Relaxed structures: P42/mnm IrO2(110) on P4mm BaTiO3(100)

4 cells of IrO2(110) on 5 of BaTiO3(100), with [1-1-2] along [02-1]; the film is strained by +1.0% and −0.5% in the plane and +0.2% along its normal. The learned potential PET-MAD placed the film on the substrate, for up to three pairs of terminations. DFT then relaxed up to 6 Å on each side of the interface, with the rest of the substrate held and the rest of the film rigid, and the same atoms of each slab alone.

The strained slab of P42/mnm IrO2(110) alone (32 Ir and 64 O atoms), relaxed in r2SCAN+rVV10:
96
Lattice="-7.9523 4.0379 0 -3.9762 -8.0758 0 0 0 25.6" pbc="T T F"
O -7.642 -4.374 6.847
O -4.66 -3.365 6.847
O -1.677 -2.355 6.847
O -6.648 2.692 6.847
O -5.544 -5.739 8.009
Ir -9.133 -4.879 8.017
O -2.562 -4.73 8.009
Ir -6.151 -3.87 8.017
O -9.739 -3.01 8.006
Ir -3.168 -2.86 8.017
O -6.757 -2.001 8.006
O -3.775 -0.992 8.006
O -0.793 0.018 8.006
O -7.532 0.318 8.009
O -4.55 1.327 8.009
Ir -8.139 2.187 8.017
Ir -3.666 -6.393 8.098
Ir -8.636 -1.346 8.098
Ir -5.654 -0.336 8.098
Ir -2.672 0.673 8.098
O -7.64 -4.379 9.252
O -4.658 -3.37 9.252
O -1.676 -2.36 9.252
O -6.646 2.687 9.252
O -3.655 -6.424 10.009
O -8.625 -1.376 10.009
O -5.643 -0.367 10.009
O -2.661 0.643 10.009
Ir -5.152 -6.911 11.215
O -5.757 -5.043 11.198
Ir -7.637 -4.387 11.202
O -2.775 -4.033 11.198
O -9.516 -3.733 11.207
Ir -4.655 -3.377 11.202
O -6.534 -2.724 11.207
Ir -1.673 -2.368 11.202
Ir -10.122 -1.864 11.215
O -3.552 -1.714 11.207
Ir -7.14 -0.855 11.215
O -0.57 -0.704 11.207
Ir -4.158 0.155 11.215
O -7.745 1.014 11.198
O -4.763 2.023 11.198
Ir -6.643 2.679 11.202
O -3.661 -6.406 12.43
O -8.631 -1.358 12.43
O -5.649 -0.349 12.43
O -2.667 0.661 12.43
O -7.636 -4.387 13.17
O -4.654 -3.378 13.17
O -1.672 -2.368 13.17
O -6.642 2.679 13.17
Ir -3.66 -6.408 14.397
O -5.541 -5.749 14.4
Ir -9.127 -4.894 14.393
O -2.558 -4.739 14.4
Ir -6.145 -3.885 14.393
O -9.733 -3.032 14.4
Ir -3.163 -2.875 14.393
O -6.751 -2.022 14.4
Ir -8.63 -1.361 14.397
O -3.768 -1.013 14.4
Ir -5.648 -0.351 14.397
O -0.786 -0.003 14.4
O -7.529 0.308 14.4
Ir -2.666 0.658 14.397
O -4.546 1.317 14.4
Ir -8.133 2.172 14.393
O -7.633 -4.397 15.594
O -4.651 -3.388 15.594
O -1.669 -2.378 15.594
O -6.639 2.669 15.594
O -3.662 -6.403 16.343
O -8.632 -1.356 16.343
O -5.65 -0.346 16.343
O -2.668 0.663 16.343
Ir -7.642 -4.378 17.509
Ir -4.66 -3.369 17.509
Ir -1.677 -2.359 17.509
Ir -6.648 2.688 17.509
Ir -5.154 -6.902 17.597
O -5.765 -5.028 17.63
O -2.783 -4.018 17.63
O -9.518 -3.731 17.643
O -6.536 -2.721 17.643
Ir -10.124 -1.854 17.597
O -3.554 -1.712 17.643
Ir -7.142 -0.845 17.597
O -0.572 -0.702 17.643
Ir -4.16 0.165 17.597
O -7.753 1.029 17.63
O -4.771 2.039 17.63
O -3.667 -6.388 18.747
O -8.637 -1.341 18.747
O -5.655 -0.332 18.747
O -2.673 0.678 18.747

The interface (25 Ba, 32 Ir, 139 O and 25 Ti atoms), relaxed in r2SCAN+rVV10:
221
Lattice="-7.9523 4.0379 0 -3.9762 -8.0758 0 0 0 46.08" pbc="T T F"
O -3.88 -6.147 7.006
O -9.894 -4.188 7.028
O -5.917 -4.189 7.028
O -7.856 -2.109 7.006
O -3.88 -2.109 7.006
O -9.893 -0.151 7.028
O -5.917 -0.151 7.028
O -1.941 -0.151 7.028
O -7.856 1.929 7.006
O -3.88 1.929 7.006
Ti -6.04 -5.98 7.138
Ti -10.016 -1.942 7.138
Ti -6.04 -1.942 7.138
Ti -2.064 -1.942 7.138
Ti -6.04 2.096 7.138
Ba -7.971 -4.029 8.939
Ba -3.995 -4.029 8.939
Ba -7.971 0.009 8.939
Ba -3.995 0.009 8.939
Ba -0.019 0.009 8.939
O -5.942 -6.109 9.019
O -9.918 -2.072 9.019
O -5.942 -2.072 9.019
O -1.966 -2.072 9.019
O -5.942 1.966 9.019
O -3.928 -6.114 11.006
Ti -6.033 -5.975 11.024
O -9.921 -4.141 11.009
O -5.945 -4.141 11.009
O -7.904 -2.076 11.006
O -3.928 -2.076 11.006
Ti -10.009 -1.937 11.024
Ti -6.033 -1.937 11.024
Ti -2.057 -1.937 11.024
O -9.921 -0.103 11.009
O -5.945 -0.103 11.009
O -1.969 -0.103 11.009
O -7.904 1.962 11.006
O -3.928 1.962 11.006
Ti -6.033 2.101 11.024
Ba -3.976 -8.063 12.992
O -5.964 -6.101 12.992
Ba -7.952 -4.025 12.992
Ba -3.976 -4.025 12.992
O -9.94 -2.064 12.992
O -5.964 -2.063 12.992
O -1.988 -2.063 12.992
Ba -7.952 0.013 12.992
Ba -3.976 0.013 12.992
O -5.964 1.974 12.992
O -3.976 -6.101 14.98
Ti -5.964 -5.989 14.98
O -9.94 -4.123 14.98
O -5.964 -4.123 14.98
O -7.952 -2.064 14.98
O -3.976 -2.063 14.98
Ti -9.94 -1.951 14.98
Ti -5.964 -1.951 14.98
Ti -1.988 -1.951 14.98
O -9.94 -0.085 14.98
O -5.964 -0.085 14.98
O -1.988 -0.085 14.98
O -7.952 1.974 14.98
O -3.976 1.974 14.98
Ti -5.964 2.087 14.98
Ba -3.976 -8.063 16.968
O -5.964 -6.101 16.968
Ba -7.952 -4.025 16.968
Ba -3.976 -4.025 16.968
O -9.94 -2.064 16.968
O -5.964 -2.063 16.968
O -1.988 -2.063 16.968
Ba -7.952 0.013 16.968
Ba -3.976 0.013 16.968
O -5.964 1.974 16.968
O -3.976 -6.101 18.956
Ti -5.964 -5.989 18.956
O -9.94 -4.123 18.956
O -5.964 -4.123 18.956
O -7.952 -2.064 18.956
O -3.976 -2.063 18.956
Ti -9.94 -1.951 18.956
Ti -5.964 -1.951 18.956
Ti -1.988 -1.951 18.956
O -9.94 -0.085 18.956
O -5.964 -0.085 18.956
O -1.988 -0.085 18.956
O -7.952 1.974 18.956
O -3.976 1.974 18.956
Ti -5.964 2.087 18.956
O -5.979 -6.117 20.88
Ba -7.946 -4.028 20.932
O -9.935 -2.052 20.886
O -5.954 -2.054 20.902
O -1.992 -2.06 20.921
Ba -0.006 0.003 20.947
O -5.986 1.96 20.891
Ba -3.956 -4.024 20.953
Ba -7.942 0.008 20.966
Ba -3.981 0.002 20.964
O -3.994 -6.092 22.911
O -9.947 -4.096 22.88
O -5.974 -4.089 22.9
O -4.013 1.996 22.93
Ti -5.938 -5.983 22.974
O -7.944 -2.072 22.951
O -3.966 -2.074 22.967
Ti -9.89 -1.975 22.994
Ti -5.914 -1.998 23.034
O -9.939 -0.062 23.004
O -5.964 -0.09 23.003
O -1.998 -0.08 22.981
O -7.986 1.984 22.965
Ti -5.958 2.112 23.014
Ti -1.967 -1.96 23.062
O -5.974 -6.032 24.779
O -9.955 -2.174 24.792
Ba -4.028 -7.954 24.948
Ba -7.928 -4.05 24.878
O -5.928 -2.177 24.892
Ba -7.891 0.029 24.946
Ba -4.019 0.029 24.938
O -5.996 2.113 24.856
Ba -3.899 -4.11 24.967
O -2.003 -2.024 24.99
O -4.101 -5.952 27.107
O -9.081 -0.869 27.149
O -6.09 0.108 27.148
O -3.135 1.148 27.151
O -3.237 -3.561 28.22
O -1.01 -0.23 28.24
O -8.185 1.487 28.246
Ir -5.603 -6.431 28.314
O -6.214 -4.563 28.263
O -9.96 -3.261 28.291
Ir -5.122 -2.882 28.345
O -6.998 -2.248 28.307
Ir -2.119 -1.899 28.291
Ir -10.572 -1.396 28.319
O -4.006 -1.235 28.258
Ir -7.59 -0.383 28.346
Ir -4.609 0.636 28.347
O -5.211 2.497 28.303
Ir -8.092 -3.905 28.394
Ir -7.082 3.139 28.366
O -4.108 -5.947 29.536
O -9.085 -0.89 29.553
O -6.096 0.111 29.564
O -3.108 1.129 29.552
O -2.111 -1.933 30.239
O -8.04 -4.049 30.311
O -5.058 -3.036 30.272
O -7.088 3.136 30.29
Ir -4.098 -5.964 31.487
O -5.974 -5.315 31.508
Ir -9.568 -4.45 31.503
O -2.992 -4.301 31.496
Ir -6.578 -3.447 31.497
O -10.167 -2.581 31.475
Ir -3.599 -2.434 31.479
O -7.187 -1.577 31.473
Ir -9.069 -0.916 31.493
O -4.209 -0.566 31.473
Ir -6.089 0.092 31.498
O -1.228 0.448 31.478
O -7.969 0.75 31.495
Ir -3.106 1.103 31.494
O -4.989 1.754 31.507
Ir -8.58 2.619 31.484
O -8.076 -3.943 32.712
O -5.094 -2.933 32.712
O -2.112 -1.924 32.712
O -7.082 3.123 32.712
O -4.099 -5.962 33.451
O -9.069 -0.915 33.451
O -6.087 0.095 33.451
O -3.105 1.104 33.451
Ir -5.59 -6.469 34.675
O -6.196 -4.607 34.682
Ir -8.075 -3.945 34.679
O -3.213 -3.598 34.682
O -9.956 -3.286 34.682
Ir -5.093 -2.936 34.679
O -6.974 -2.277 34.682
Ir -2.111 -1.926 34.679
Ir -10.56 -1.422 34.675
O -3.992 -1.267 34.682
Ir -7.578 -0.412 34.675
O -1.01 -0.258 34.682
Ir -4.596 0.597 34.675
O -8.184 1.45 34.682
O -5.202 2.459 34.682
Ir -7.081 3.121 34.679
O -4.096 -5.972 35.876
O -9.066 -0.925 35.876
O -6.084 0.085 35.876
O -3.102 1.094 35.876
O -8.077 -3.941 36.624
O -5.095 -2.931 36.624
O -2.113 -1.922 36.624
O -7.083 3.126 36.624
Ir -4.105 -5.954 37.791
Ir -9.075 -0.906 37.791
Ir -6.093 0.103 37.791
Ir -3.111 1.113 37.791
O -5.981 -5.306 37.925
Ir -9.569 -4.439 37.879
O -2.999 -4.296 37.925
Ir -6.587 -3.43 37.879
O -10.18 -2.565 37.911
Ir -3.605 -2.42 37.879
O -7.198 -1.556 37.911
O -4.216 -0.546 37.911
O -1.234 0.463 37.911
O -7.969 0.751 37.925
O -4.987 1.761 37.925
Ir -8.575 2.627 37.879
O -8.083 -3.926 39.028
O -5.101 -2.916 39.028
O -2.118 -1.907 39.028
O -7.089 3.141 39.028
